Relaxed structures: RbCuTaN2

In RbCuTaN2, every Ta atom was replaced by Ti or Mn. Each began in the structure of RbCuTaN2, and the atoms and the lattice relaxed within its symmetry.

RbCuMnN2 (P-4m2), held on the lattice of RbCuTaN2, spin-polarized, relaxed in PBE (VASP):
{"group": "P-4m2", "cell": {"a": 3.775, "c": 6.612}, "sites": [["Cu", "1d", 0, 0, 0.5], ["Mn", "1c", 0.5, 0.5, 0.5], ["N", "2g", 0, 0.5, 0.6147], ["Rb", "1a", 0, 0, 0]]}
